Relaxed structures from a DFT study of the Σ59 (553)[1-10] symmetric tilt grain boundary in CsCl-type RuAl

They can include metastable forms and reference structures, such as a clean host or a free molecule. Learned potentials proposed many of the starting structures, and made any amorphous part.

One form of the boundary (68 Al and 68 Ru atoms), relaxed in r2SCAN:
136
Lattice="4.2186 0 0 -2.1093 16.202 0 0 0 26.9405" pbc="T T T"
Al 1.055 0.419 0.367
Ru 1.055 5.338 0.537
Al 1.055 10.299 0.647
Ru 1.055 15.257 0.869
Al 3.164 3.91 1.132
Ru -1.055 8.929 1.228
Al -1.055 13.921 1.386
Ru 1.055 2.599 1.755
Al 1.055 7.55 1.873
Ru 1.055 12.525 1.925
Al 3.164 1.219 2.231
Ru 3.164 6.115 2.401
Al -1.055 11.193 2.412
Ru -1.055 16.088 3.05
Al 1.055 4.801 3.121
Ru 1.055 9.773 3.255
Al 1.055 14.636 3.378
Al -1.055 8.237 3.597
Ru 3.164 3.376 3.702
Ru -1.055 13.341 3.848
Al 1.055 2.104 4.321
Al 1.055 12.016 4.415
Ru 1.055 7.011 4.595
Ru 3.164 0.549 4.78
Al 3.164 5.565 4.793
Ru -1.055 10.414 4.804
Al 3.164 2.78 6.05
Ru 1.055 4.35 6.05
Ru 3.164 7.92 6.05
Al 1.055 9.328 6.05
Al -1.055 12.595 6.05
Ru 1.055 14.084 6.05
Al -1.055 15.51 6.05
Ru 3.164 0.549 7.319
Al 3.164 5.565 7.306
Ru -1.055 10.414 7.295
Ru 1.055 7.011 7.504
Al 1.055 12.016 7.684
Al 1.055 2.104 7.779
Ru -1.055 13.341 8.252
Ru 3.164 3.376 8.397
Al -1.055 8.237 8.502
Al 1.055 14.636 8.722
Ru 1.055 9.773 8.844
Al 1.055 4.801 8.978
Ru -1.055 16.088 9.049
Ru 3.164 6.115 9.698
Al -1.055 11.193 9.687
Al 3.164 1.219 9.869
Al 1.055 7.55 10.226
Ru 1.055 12.525 10.174
Ru 1.055 2.599 10.344
Al -1.055 13.921 10.713
Ru -1.055 8.929 10.871
Al 3.164 3.91 10.968
Ru 1.055 15.257 11.23
Al 1.055 10.299 11.453
Ru 1.055 5.338 11.562
Al 1.055 0.419 11.733
Ru -1.055 11.697 12.114
Al 3.164 6.738 12.195
Ru 3.164 1.747 12.368
Al 1.055 13.087 12.686
Ru 1.055 8.101 12.785
Al 1.055 3.115 12.884
Ru -1.055 14.455 13.202
Al -1.055 9.464 13.375
Ru 3.164 4.505 13.455
Al 1.055 15.783 13.837
Ru 1.055 10.864 14.007
Al 1.055 5.903 14.117
Ru 1.055 0.945 14.339
Al -1.055 12.292 14.602
Ru 3.164 7.273 14.699
Al 3.164 2.281 14.856
Ru 1.055 13.603 15.225
Al 1.055 8.652 15.344
Ru 1.055 3.677 15.396
Al -1.055 14.983 15.701
Al 3.164 5.009 15.883
Ru -1.055 10.087 15.871
Ru 3.164 0.114 16.52
Al 1.055 11.401 16.591
Ru 1.055 6.429 16.725
Al 1.055 1.566 16.848
Al 3.164 7.965 17.068
Ru -1.055 12.826 17.172
Ru 3.164 2.861 17.318
Al 1.055 14.098 17.791
Al 1.055 4.186 17.885
Ru 1.055 9.191 18.066
Ru 3.164 5.788 18.274
Al -1.055 10.638 18.263
Ru -1.055 15.653 18.25
Al 3.164 0.692 19.52
Ru 1.055 2.118 19.52
Al 3.164 3.607 19.52
Al 1.055 6.874 19.52
Ru -1.055 8.283 19.52
Ru 1.055 11.852 19.52
Al -1.055 13.422 19.52
Ru 3.164 5.788 20.766
Al -1.055 10.638 20.777
Ru -1.055 15.653 20.79
Ru 1.055 9.191 20.974
Al 1.055 4.186 21.154
Al 1.055 14.098 21.249
Ru 3.164 2.861 21.722
Ru -1.055 12.826 21.867
Al 3.164 7.965 21.972
Al 1.055 1.566 22.192
Ru 1.055 6.429 22.314
Al 1.055 11.401 22.449
Ru 3.164 0.114 22.52
Al 3.164 5.009 23.157
Ru -1.055 10.087 23.169
Al -1.055 14.983 23.339
Ru 1.055 3.677 23.644
Al 1.055 8.652 23.696
Ru 1.055 13.603 23.815
Al 3.164 2.281 24.183
Ru 3.164 7.273 24.341
Al -1.055 12.292 24.438
Ru 1.055 0.945 24.7
Al 1.055 5.903 24.923
Ru 1.055 10.864 25.033
Al 1.055 15.783 25.203
Ru 3.164 4.505 25.584
Al -1.055 9.464 25.665
Ru -1.055 14.455 25.838
Al 1.055 3.115 26.156
Ru 1.055 8.101 26.255
Al 1.055 13.087 26.354
Ru 3.164 1.747 26.672
Al 3.164 6.738 26.845
Ru -1.055 11.697 26.925

One form of the boundary (68 Al and 68 Ru atoms), relaxed in r2SCAN:
136
Lattice="4.2186 0 0 -2.1093 16.202 0 0 0 26.9038" pbc="T T T"
Ru 1.055 9.5 0.073
Al 1.055 14.447 0.206
Ru 3.164 3.12 0.513
Al -1.055 8.101 0.642
Ru -1.055 13.082 0.772
Al 1.055 1.755 1.079
Ru 1.055 6.702 1.212
Al 1.055 11.742 1.327
Ru 3.164 0.425 1.669
Al 3.164 5.316 1.896
Ru -1.055 10.321 1.945
Al -1.055 15.25 2.195
Ru 1.055 3.947 2.462
Al 1.055 8.893 2.534
Ru 1.055 13.926 2.733
Al 3.164 2.602 3.112
Ru 3.164 7.559 3.164
Al -1.055 12.518 3.3
Ru 1.055 1.186 3.631
Al 1.055 6.179 3.653
Ru 1.055 11.101 3.796
Al 1.055 16.085 4.263
Ru 3.164 4.821 4.531
Al -1.055 9.762 4.496
Al 1.055 3.307 4.879
Ru -1.055 14.659 4.858
Al 1.055 13.255 5.029
Ru 1.055 8.335 5.055
Al 3.164 7.081 5.687
Ru 3.164 2.07 5.894
Ru -1.055 11.924 5.971
Al 1.055 0.624 6.06
Ru 1.055 5.499 6.12
Al 1.055 10.509 6.134
Ru 1.055 2.969 7.368
Al 3.164 4.392 7.368
Al 1.055 7.734 7.368
Ru -1.055 9.281 7.368
Ru 1.055 12.883 7.368
Al -1.055 14.226 7.368
Ru 1.055 15.653 7.368
Ru 1.055 5.499 8.616
Al 1.055 10.509 8.603
Al 1.055 0.624 8.676
Ru 3.164 2.07 8.843
Ru -1.055 11.924 8.766
Al 3.164 7.081 9.049
Ru 1.055 8.335 9.681
Al 1.055 13.255 9.707
Al 1.055 3.307 9.857
Ru -1.055 14.659 9.879
Ru 3.164 4.821 10.206
Al -1.055 9.762 10.241
Al 1.055 16.085 10.474
Ru 1.055 11.101 10.94
Ru 1.055 1.186 11.106
Al 1.055 6.179 11.084
Al -1.055 12.518 11.437
Al 3.164 2.602 11.624
Ru 3.164 7.559 11.572
Ru 1.055 13.926 12.004
Al 1.055 8.893 12.203
Ru 1.055 3.947 12.275
Al -1.055 15.25 12.542
Al 3.164 5.316 12.84
Ru -1.055 10.321 12.792
Ru 3.164 0.425 13.068
Al 1.055 11.742 13.409
Ru 1.055 6.702 13.525
Al 1.055 1.755 13.658
Ru -1.055 13.082 13.965
Al -1.055 8.101 14.094
Ru 3.164 3.12 14.224
Al 1.055 14.447 14.531
Ru 1.055 9.5 14.664
Al 1.055 4.46 14.779
Ru -1.055 15.777 15.121
Al -1.055 10.886 15.348
Ru 3.164 5.881 15.397
Al 3.164 0.952 15.647
Ru 1.055 12.255 15.914
Al 1.055 7.309 15.986
Ru 1.055 2.276 16.185
Ru -1.055 8.643 16.616
Al -1.055 13.6 16.564
Al 3.164 3.684 16.752
Al 1.055 10.023 17.105
Ru 1.055 15.016 17.083
Ru 1.055 5.101 17.248
Al 1.055 0.117 17.715
Al 3.164 6.44 17.948
Ru -1.055 11.381 17.982
Ru 3.164 1.543 18.31
Al 1.055 12.895 18.331
Al 1.055 2.947 18.481
Ru 1.055 7.867 18.507
Al -1.055 9.121 19.139
Ru -1.055 14.132 19.346
Ru 3.164 4.278 19.423
Al 1.055 15.578 19.512
Al 1.055 5.693 19.586
Ru 1.055 10.703 19.572
Ru 1.055 0.549 20.82
Al 3.164 1.976 20.82
Ru 1.055 3.319 20.82
Ru 3.164 6.921 20.82
Al 1.055 8.468 20.82
Al -1.055 11.81 20.82
Ru 1.055 13.233 20.82
Al 1.055 5.693 22.055
Ru 1.055 10.703 22.068
Al 1.055 15.578 22.128
Ru 3.164 4.278 22.217
Ru -1.055 14.132 22.295
Al -1.055 9.121 22.501
Ru 1.055 7.867 23.133
Al 1.055 2.947 23.159
Ru 3.164 1.543 23.331
Al 1.055 12.895 23.309
Al 3.164 6.44 23.693
Ru -1.055 11.381 23.658
Al 1.055 0.117 23.926
Ru 1.055 5.101 24.392
Al 1.055 10.023 24.536
Ru 1.055 15.016 24.557
Al 3.164 3.684 24.888
Ru -1.055 8.643 25.024
Al -1.055 13.6 25.076
Ru 1.055 2.276 25.456
Al 1.055 7.309 25.655
Ru 1.055 12.255 25.727
Al 3.164 0.952 25.994
Ru 3.164 5.881 26.244
Al -1.055 10.886 26.292
Ru -1.055 15.777 26.52
Al 1.055 4.46 26.861

One form of the boundary (68 Al and 68 Ru atoms), relaxed in r2SCAN:
136
Lattice="4.2186 0 0 -2.1093 16.202 0 0 0 26.9546" pbc="T T T"
Al 1.055 15.578 0.112
Ru 3.164 4.308 0.368
Al -1.055 9.298 0.433
Ru -1.055 14.243 0.695
Al 1.055 2.926 0.994
Ru 1.055 7.927 1.062
Al 1.055 12.877 1.27
Ru 3.164 1.556 1.541
Al 3.164 6.516 1.626
Ru -1.055 11.499 1.757
Al 1.055 0.221 2.188
Ru 1.055 5.147 2.3
Al 1.055 10.134 2.42
Ru 1.055 15.052 2.7
Al 3.164 3.729 2.879
Ru -1.055 8.713 2.924
Al -1.055 13.699 3.108
Ru 1.055 2.426 3.557
Al 1.055 7.358 3.602
Ru 1.055 12.299 3.914
Al 3.164 1.032 4.057
Ru 3.164 5.935 4.133
Al -1.055 10.9 4.095
Ru -1.055 15.84 4.837
Al 1.055 4.663 4.906
Ru 1.055 9.582 5.105
Al 1.055 14.495 5.24
Al 3.164 8.07 5.254
Ru 3.164 3.254 5.471
Ru -1.055 13.113 5.488
Al 1.055 1.929 6.108
Ru 1.055 6.901 6.34
Al 3.164 5.475 6.536
Al -1.055 10.394 6.543
Ru 3.164 0.479 6.644
Ru 1.055 11.818 6.725
Ru 3.164 8.056 7.654
Al 3.164 2.84 7.839
Al -1.055 12.913 7.796
Ru 1.055 4.413 7.866
Ru 1.055 14.332 7.902
Al 1.055 9.505 8.078
Al -1.055 15.728 8.303
Ru -1.055 10.742 8.895
Al 3.164 5.766 9.032
Ru 3.164 0.754 9.199
Ru 1.055 7.181 9.242
Al 1.055 12.154 9.452
Al 1.055 2.281 9.644
Ru -1.055 13.568 10.04
Ru 3.164 3.573 10.18
Al -1.055 8.523 10.15
Al 1.055 14.842 10.567
Al 1.055 4.995 10.741
Ru 1.055 9.929 10.697
Ru 1.055 0.088 10.982
Ru 3.164 6.345 11.406
Al -1.055 11.336 11.367
Al 3.164 1.441 11.702
Ru 1.055 12.699 11.945
Al 1.055 7.712 11.968
Ru 1.055 2.82 12.182
Al -1.055 14.116 12.513
Ru -1.055 9.102 12.617
Al 3.164 4.143 12.731
Ru 1.055 15.456 13.066
Al 1.055 10.484 13.238
Ru 1.055 5.523 13.337
Al 1.055 0.624 13.589
Ru -1.055 11.894 13.845
Al 3.164 6.904 13.911
Ru 3.164 1.959 14.172
Ru 1.055 8.275 14.54
Al 1.055 13.276 14.471
Al 1.055 3.325 14.747
Ru -1.055 14.646 15.018
Al -1.055 9.686 15.103
Ru 3.164 4.703 15.234
Al 1.055 15.981 15.665
Ru 1.055 11.055 15.777
Al 1.055 6.068 15.898
Ru 1.055 1.15 16.178
Ru 3.164 7.489 16.402
Al -1.055 12.473 16.357
Al 3.164 2.503 16.585
Ru 1.055 13.776 17.034
Al 1.055 8.844 17.079
Ru 1.055 3.903 17.391
Al -1.055 15.17 17.534
Al 3.164 5.302 17.573
Ru -1.055 10.267 17.61
Ru 3.164 0.362 18.315
Al 1.055 11.539 18.383
Ru 1.055 6.62 18.582
Al 1.055 1.707 18.717
Al -1.055 8.132 18.731
Ru -1.055 12.948 18.948
Ru 3.164 3.089 18.966
Al 1.055 14.273 19.585
Ru 1.055 9.301 19.817
Al 3.164 5.808 20.02
Al -1.055 10.727 20.014
Ru -1.055 15.723 20.121
Ru 1.055 4.384 20.203
Ru -1.055 8.146 21.132
Al 3.164 3.289 21.274
Ru 1.055 11.789 21.344
Al -1.055 13.362 21.316
Ru 1.055 1.87 21.379
Al 1.055 6.697 21.555
Al 3.164 0.474 21.78
Ru 3.164 5.46 22.373
Al -1.055 10.436 22.509
Ru 1.055 9.021 22.72
Ru -1.055 15.448 22.676
Al 1.055 4.048 22.929
Al 1.055 13.921 23.122
Ru 3.164 2.634 23.517
Al 3.164 7.679 23.627
Ru -1.055 12.629 23.657
Al 1.055 1.36 24.044
Ru 1.055 6.273 24.174
Al 1.055 11.207 24.218
Ru 1.055 16.114 24.459
Al 3.164 4.866 24.844
Ru -1.055 9.857 24.883
Al -1.055 14.761 25.18
Ru 1.055 3.503 25.422
Al 1.055 8.49 25.445
Ru 1.055 13.382 25.66
Al 3.164 2.086 25.991
Ru 3.164 7.1 26.094
Al -1.055 12.059 26.208
Ru 1.055 0.746 26.543
Al 1.055 5.718 26.715
Ru 1.055 10.679 26.814

The cleaved cell (68 Al and 68 Ru atoms, net moment 6.3 μB), relaxed in r2SCAN:
136
Lattice="4.2186 0 0 -2.1093 16.202 0 0 0 39.9405" pbc="T T F"
Ru -1.054 10.583 6.503
Ru 3.164 0.735 6.817
Al 1.055 12.094 6.823
Al 1.055 2.2 7.184
Ru -1.054 13.302 7.372
Al -1.054 8.256 7.61
Ru 3.164 3.428 7.734
Ru 1.055 9.832 7.951
Al 1.055 14.631 7.987
Al 1.055 4.806 8.278
Ru -1.054 16.091 8.286
Ru 3.164 6.103 8.828
Al -1.054 11.188 8.874
Al 3.164 1.259 9.206
Ru 1.055 12.503 9.348
Al 1.055 7.564 9.411
Ru 1.055 2.601 9.676
Al -1.054 13.895 9.895
Ru -1.054 8.923 10.013
Al 3.164 3.936 10.24
Ru 1.055 15.234 10.463
Al 1.055 10.291 10.634
Ru 1.055 5.362 10.795
Al 1.055 0.405 11.002
Ru -1.054 11.694 11.285
Al 3.164 6.744 11.355
Ru 3.164 1.751 11.633
Al 1.055 13.068 11.882
Ru 1.055 8.109 11.961
Al 1.055 3.142 12.157
Ru -1.054 14.45 12.413
Al -1.054 9.466 12.544
Ru 3.164 4.539 12.688
Al 1.055 15.779 13.075
Ru 1.055 10.86 13.208
Al 1.055 5.922 13.333
Ru 1.055 0.95 13.588
Al -1.054 12.292 13.789
Ru 3.164 7.288 13.887
Al 3.164 2.298 14.092
Ru 1.055 13.598 14.443
Al 1.055 8.65 14.534
Ru 1.055 3.694 14.636
Al -1.054 14.978 14.915
Al 3.164 5.033 15.104
Ru -1.054 10.09 15.062
Ru 3.164 0.109 15.772
Al 1.055 11.399 15.798
Ru 1.055 6.439 15.943
Al 1.055 1.574 16.082
Al 3.164 7.968 16.262
Ru -1.054 12.821 16.382
Ru 3.164 2.869 16.538
Al 1.055 14.082 17.015
Al 1.055 4.199 17.117
Ru 1.055 9.193 17.263
Ru 3.164 5.797 17.492
Al -1.054 10.631 17.463
Ru -1.054 15.649 17.469
Ru 1.055 2.119 18.732
Al 3.164 3.611 18.737
Al 1.055 6.881 18.735
Ru -1.054 8.287 18.721
Ru 1.055 11.846 18.729
Al -1.054 13.407 18.738
Al 3.164 0.691 18.807
Ru 3.164 5.788 19.981
Al -1.054 10.637 19.983
Ru -1.054 15.634 20.002
Ru 1.055 9.195 20.176
Al 1.055 4.178 20.366
Al 1.055 14.09 20.472
Ru 3.164 2.848 20.93
Ru -1.054 12.818 21.094
Al 3.164 7.97 21.173
Al 1.055 1.552 21.393
Ru 1.055 6.426 21.514
Ru 3.164 0.101 21.747
Al 1.055 11.393 21.664
Al 3.164 5.003 22.368
Ru -1.054 10.085 22.378
Al -1.054 14.964 22.558
Ru 1.055 3.67 22.846
Al 1.055 8.657 22.884
Ru 1.055 13.581 23.047
Al 3.164 2.275 23.393
Ru 3.164 7.28 23.544
Al -1.054 12.262 23.695
Ru 1.055 0.931 23.897
Al 1.055 5.903 24.109
Ru 1.055 10.857 24.25
Al 1.055 15.773 24.407
Ru 3.164 4.507 24.793
Al -1.054 9.488 24.886
Ru -1.054 14.422 25.063
Al 1.055 3.106 25.345
Ru 1.055 8.112 25.434
Al 1.055 13.051 25.61
Ru 3.164 1.744 25.876
Al 3.164 6.757 26.039
Ru -1.054 11.689 26.23
Al 1.055 0.41 26.452
Ru 1.055 5.342 26.652
Al 1.055 10.294 26.8
Ru 1.055 15.246 26.991
Al 3.164 3.932 27.281
Ru -1.054 8.947 27.393
Al -1.054 13.884 27.587
Ru 1.055 2.583 27.866
Al 1.055 7.572 27.937
Ru 1.055 12.474 28.148
Al 3.164 1.216 28.432
Ru 3.164 6.189 28.533
Al -1.054 11.1 28.788
Ru -1.054 16.074 28.985
Al 1.055 4.781 29.198
Ru 1.055 9.732 29.358
Al 1.055 14.65 29.489
Ru 3.164 3.412 29.801
Al -1.054 8.379 29.855
Ru -1.054 13.288 30.063
Al 1.055 2.057 30.43
Ru 1.055 7.005 30.532
Al 1.055 11.936 30.67
Al 3.164 5.645 30.917
Ru 3.164 0.602 30.981
Ru -1.054 10.516 31.368
Al -1.054 15.468 31.458
Ru 1.055 4.389 31.921
Al 1.055 9.261 31.922
Ru 1.055 14.135 32.011
Al 3.164 2.832 32.167
Ru 3.164 7.805 32.386
Al -1.054 12.795 32.46
Ru 1.055 6.748 33.033
Al 3.164 5.179 33.438

The cleaved cell (68 Al and 68 Ru atoms, net moment 7.2 μB), relaxed in r2SCAN:
136
Lattice="4.2186 0 0 -2.1093 16.202 0 0 0 39.9405" pbc="T T F"
Al -1.054 12.802 6.965
Ru 3.164 7.86 7.217
Al 3.164 2.887 7.309
Ru 1.055 14.139 7.41
Al 1.055 9.316 7.592
Ru 1.055 4.234 7.721
Al -1.054 15.457 7.993
Ru -1.054 10.554 8.102
Al 3.164 5.526 8.35
Ru 3.164 0.631 8.457
Ru 1.055 7.03 8.71
Al 1.055 11.967 8.767
Al 1.055 2.052 9.073
Ru -1.054 13.292 9.373
Al -1.054 8.409 9.606
Ru 3.164 3.391 9.706
Al 1.055 14.663 9.933
Ru 1.055 9.765 10.095
Al 1.055 4.792 10.227
Ru -1.054 16.066 10.455
Al -1.054 11.117 10.674
Ru 3.164 6.172 10.808
Al 3.164 1.2 11.017
Ru 1.055 12.48 11.288
Al 1.055 7.541 11.382
Ru 1.055 2.583 11.595
Al -1.054 13.882 11.851
Ru -1.054 8.933 12.032
Al 3.164 3.956 12.167
Ru 1.055 15.242 12.446
Al 1.055 10.298 12.64
Ru 1.055 5.354 12.757
Al 1.055 0.401 12.99
Ru -1.054 11.687 13.21
Al 3.164 6.729 13.332
Ru 3.164 1.748 13.559
Al 1.055 13.05 13.828
Ru 1.055 8.095 13.951
Al 1.055 3.12 14.094
Ru -1.054 14.421 14.375
Al -1.054 9.481 14.532
Ru 3.164 4.508 14.64
Al 1.055 15.771 15.028
Ru 1.055 10.852 15.181
Al 1.055 5.901 15.304
Ru 1.055 0.933 15.538
Al -1.054 12.262 15.739
Ru 3.164 7.276 15.854
Al 3.164 2.277 16.04
Ru 1.055 13.578 16.388
Al 1.055 8.647 16.517
Ru 1.055 3.672 16.585
Al -1.054 14.963 16.875
Ru -1.054 10.079 17.039
Al 3.164 5.01 17.062
Ru 3.164 0.101 17.683
Al 1.055 11.388 17.765
Ru 1.055 6.426 17.898
Al 1.055 1.552 18.041
Al 3.164 7.958 18.233
Ru -1.054 12.813 18.336
Ru 3.164 2.851 18.499
Al 1.055 14.088 18.958
Al 1.055 4.181 19.065
Ru 1.055 9.186 19.24
Ru 3.164 5.787 19.448
Al -1.054 10.629 19.436
Ru -1.054 15.632 19.427
Al 3.164 0.684 20.639
Ru 1.055 2.111 20.698
Al 3.164 3.608 20.693
Al 1.055 6.876 20.687
Ru -1.054 8.282 20.69
Ru 1.055 11.844 20.693
Al -1.054 13.407 20.692
Ru 3.164 5.792 21.937
Al -1.054 10.629 21.955
Ru -1.054 15.646 21.968
Ru 1.055 9.192 22.154
Al 1.055 4.185 22.315
Al 1.055 14.074 22.414
Ru 3.164 2.86 22.89
Ru -1.054 12.815 23.047
Al 3.164 7.971 23.147
Al 1.055 1.568 23.356
Ru 1.055 6.428 23.473
Al 1.055 11.394 23.629
Ru 3.164 0.097 23.66
Al 3.164 5.017 24.322
Ru -1.054 10.087 24.355
Al -1.054 14.966 24.52
Ru 1.055 3.685 24.798
Al 1.055 8.651 24.872
Ru 1.055 13.59 24.99
Al 3.164 2.278 25.34
Ru 3.164 7.283 25.516
Al -1.054 12.283 25.647
Ru 1.055 0.934 25.845
Al 1.055 5.923 26.074
Ru 1.055 10.856 26.216
Al 1.055 15.774 26.365
Ru 3.164 4.52 26.743
Al -1.054 9.467 26.874
Ru -1.054 14.441 27.025
Al 1.055 3.105 27.281
Ru 1.055 8.118 27.437
Al 1.055 13.056 27.551
Ru 3.164 1.751 27.808
Al 3.164 6.754 28.026
Ru -1.054 11.682 28.158
Al 1.055 0.4 28.437
Ru 1.055 5.333 28.598
Al 1.055 10.283 28.798
Ru 1.055 15.222 28.969
Al 3.164 3.935 29.23
Ru -1.054 8.93 29.406
Al -1.054 13.878 29.546
Ru 1.055 2.598 29.79
Al 1.055 7.546 29.963
Ru 1.055 12.482 30.088
Al 3.164 1.229 30.234
Ru 3.164 6.14 30.5
Al -1.054 11.167 30.592
Al 1.055 4.812 31.122
Ru -1.054 16.066 31.14
Al 1.055 14.611 31.442
Ru 1.055 9.777 31.498
Ru 3.164 3.38 31.77
Al -1.054 8.269 31.857
Ru -1.054 13.297 32.066
Al 1.055 2.147 32.289
Ru 1.055 6.985 32.474
Ru 3.164 0.708 32.64
Al 1.055 12.063 32.595
Al 3.164 5.627 32.906
Ru -1.054 10.6 32.975
